Relaxed structures: Fm-3m Pt(111) on Cmcm ZrSi2(001)

12 cells of Pt(111) on 3 of ZrSi2(001), with [3-2-1] along [1-10]; the film is strained by +4.5% and −2.7% in the plane and −1.1% along its normal. The learned potential PET-MAD placed the film on the substrate, for up to three pairs of terminations. DFT then relaxed up to 6 Å on each side of the interface, with the rest of the substrate held and the rest of the film rigid, and the same atoms of each slab alone.

The interface (Pt72Si42Zr21), relaxed in r2SCAN+rVV10:
135
Lattice="-1.841 7.4057 0 -11.0461 0 0 0 0 38.4" pbc="T T F"
Si -11.042 6.881 6.984
Si -7.36 6.881 6.984
Si -3.678 6.881 6.984
Zr -11.045 1.543 7.226
Zr -7.363 1.543 7.226
Zr -3.681 1.543 7.226
Si -9.201 3.62 7.294
Si -5.52 3.62 7.294
Si -1.838 3.62 7.294
Si -11.044 3.703 8.939
Si -7.362 3.703 8.939
Si -3.68 3.703 8.939
Zr -9.204 5.863 8.905
Zr -5.522 5.863 8.905
Zr -1.84 5.863 8.905
Si -9.204 0.728 8.981
Si -5.522 0.728 8.981
Si -1.84 0.728 8.981
Zr -11.046 1.568 10.821
Zr -7.364 1.568 10.821
Zr -3.682 1.568 10.821
Si -9.202 3.712 10.838
Si -5.52 3.712 10.838
Si -1.838 3.712 10.838
Si -11.046 6.602 10.797
Si -7.364 6.602 10.797
Si -3.682 6.602 10.797
Si -9.205 0.77 12.633
Si -5.523 0.77 12.633
Si -1.841 0.77 12.633
Si -11.046 3.704 12.633
Si -7.364 3.704 12.633
Si -3.682 3.704 12.633
Zr -9.205 5.84 12.633
Zr -5.523 5.84 12.633
Zr -1.841 5.84 12.633
Zr -3.676 1.542 14.446
Si -7.359 6.615 14.443
Zr -7.373 1.547 14.476
Zr -11.041 1.552 14.483
Si -9.208 3.7 14.521
Si -5.539 3.692 14.497
Si -1.832 3.704 14.512
Si -3.662 6.595 14.457
Si -11.066 6.663 14.484
Zr -5.514 5.857 16.245
Si -5.522 0.649 16.308
Si -1.833 0.67 16.291
Si -7.358 3.738 16.321
Si -3.684 3.692 16.288
Zr -9.209 5.89 16.258
Zr -1.833 5.875 16.336
Si -9.204 0.724 16.386
Si -11.057 3.754 16.365
Zr -3.682 1.461 17.991
Zr -11.133 1.606 18.08
Zr -7.284 1.606 18.082
Si -5.415 3.619 18.156
Si -1.998 3.669 18.231
Si -7.502 6.6 18.312
Si -3.608 6.662 18.254
Si -9.311 4.236 18.375
Si -10.992 6.846 18.431
Pt -5.497 5.678 19.241
Pt -2.476 5.361 19.868
Pt -9.233 2.731 20.124
Pt -10.766 5.24 20.133
Pt -2.2 0.53 20.197
Pt -5.1 0.58 20.216
Pt -3.806 3.064 20.153
Pt -10.479 0.325 20.326
Pt -0.966 2.902 20.311
Pt -6.524 3.061 20.272
Pt -8.072 5.343 20.259
Pt -7.801 0.348 20.37
Pt -3.897 6.113 22.32
Pt -6.608 6.144 22.438
Pt -3.63 1.224 22.473
Pt -0.87 1.198 22.543
Pt -10.679 3.683 22.532
Pt -7.903 3.697 22.539
Pt -5.141 3.725 22.527
Pt -2.437 3.71 22.511
Pt -12.201 6.09 22.513
Pt -9.165 1.246 22.582
Pt -6.392 1.246 22.558
Pt -9.409 6.118 22.577
Pt -2.254 2.088 24.75
Pt -3.776 4.581 24.747
Pt -5.272 7.011 24.697
Pt -2.543 7.006 24.737
Pt -10.544 2.072 24.786
Pt -7.756 2.079 24.789
Pt -4.981 2.088 24.764
Pt -12.061 4.542 24.771
Pt -9.296 4.528 24.779
Pt -6.533 4.568 24.763
Pt -10.825 7.003 24.766
Pt -8.036 7.014 24.76
Pt -10.37 0.478 26.977
Pt -7.609 0.478 26.977
Pt -4.847 0.478 26.977
Pt -2.086 0.478 26.977
Pt -9.143 2.947 26.977
Pt -6.381 2.947 26.977
Pt -3.62 2.947 26.977
Pt -0.858 2.947 26.977
Pt -10.677 5.415 26.977
Pt -7.916 5.415 26.977
Pt -5.154 5.415 26.977
Pt -2.393 5.415 26.977
Pt -8.984 1.335 29.195
Pt -6.223 1.335 29.195
Pt -3.461 1.335 29.195
Pt -0.7 1.335 29.195
Pt -10.518 3.804 29.195
Pt -7.757 3.804 29.195
Pt -4.995 3.804 29.195
Pt -2.234 3.804 29.195
Pt -12.053 6.272 29.195
Pt -9.291 6.272 29.195
Pt -6.53 6.272 29.195
Pt -3.768 6.272 29.195
Pt -10.346 2.202 31.448
Pt -7.585 2.202 31.448
Pt -4.823 2.202 31.448
Pt -2.061 2.202 31.448
Pt -11.88 4.67 31.448
Pt -9.119 4.67 31.448
Pt -6.357 4.67 31.448
Pt -3.596 4.67 31.448
Pt -10.653 7.139 31.448
Pt -7.891 7.139 31.448
Pt -5.13 7.139 31.448
Pt -2.368 7.139 31.448

The strained slab of Fm-3m Pt(111) alone (Pt72), relaxed in r2SCAN+rVV10:
72
Lattice="-1.841 7.4057 0 -11.0461 0 0 0 0 25.6" pbc="T T F"
Pt -10.527 0.338 7.247
Pt -7.766 0.338 7.247
Pt -5.005 0.339 7.247
Pt -2.243 0.339 7.247
Pt -9.3 2.807 7.245
Pt -6.538 2.807 7.246
Pt -3.776 2.807 7.246
Pt -1.015 2.807 7.246
Pt -10.832 5.274 7.246
Pt -8.07 5.274 7.246
Pt -5.309 5.274 7.246
Pt -2.548 5.274 7.246
Pt -9.131 1.21 9.495
Pt -6.37 1.21 9.495
Pt -3.608 1.21 9.495
Pt -0.846 1.21 9.495
Pt -10.665 3.679 9.495
Pt -7.903 3.679 9.495
Pt -5.142 3.678 9.495
Pt -2.38 3.679 9.495
Pt -12.198 6.147 9.495
Pt -9.437 6.147 9.495
Pt -6.676 6.147 9.495
Pt -3.914 6.147 9.495
Pt -10.518 2.072 11.705
Pt -7.757 2.072 11.705
Pt -4.995 2.072 11.705
Pt -2.234 2.072 11.705
Pt -12.052 4.541 11.705
Pt -9.291 4.541 11.705
Pt -6.529 4.541 11.705
Pt -3.768 4.541 11.705
Pt -10.825 7.009 11.705
Pt -8.063 7.009 11.704
Pt -5.302 7.009 11.705
Pt -2.54 7.009 11.705
Pt -10.362 0.455 13.912
Pt -7.601 0.455 13.912
Pt -4.839 0.455 13.912
Pt -2.078 0.455 13.912
Pt -9.135 2.923 13.912
Pt -6.373 2.923 13.912
Pt -3.612 2.923 13.912
Pt -0.85 2.923 13.912
Pt -10.669 5.392 13.912
Pt -7.907 5.392 13.912
Pt -5.146 5.392 13.912
Pt -2.384 5.392 13.912
Pt -8.976 1.312 16.13
Pt -6.215 1.312 16.13
Pt -3.453 1.312 16.13
Pt -0.691 1.312 16.13
Pt -10.51 3.78 16.13
Pt -7.749 3.78 16.13
Pt -4.987 3.78 16.13
Pt -2.226 3.78 16.13
Pt -12.044 6.249 16.13
Pt -9.283 6.249 16.13
Pt -6.521 6.249 16.13
Pt -3.76 6.249 16.13
Pt -10.338 2.178 18.383
Pt -7.576 2.178 18.383
Pt -4.815 2.178 18.383
Pt -2.053 2.178 18.383
Pt -11.872 4.647 18.383
Pt -9.11 4.647 18.383
Pt -6.349 4.647 18.383
Pt -3.587 4.647 18.383
Pt -10.645 7.115 18.383
Pt -7.883 7.115 18.383
Pt -5.122 7.115 18.383
Pt -2.36 7.115 18.383
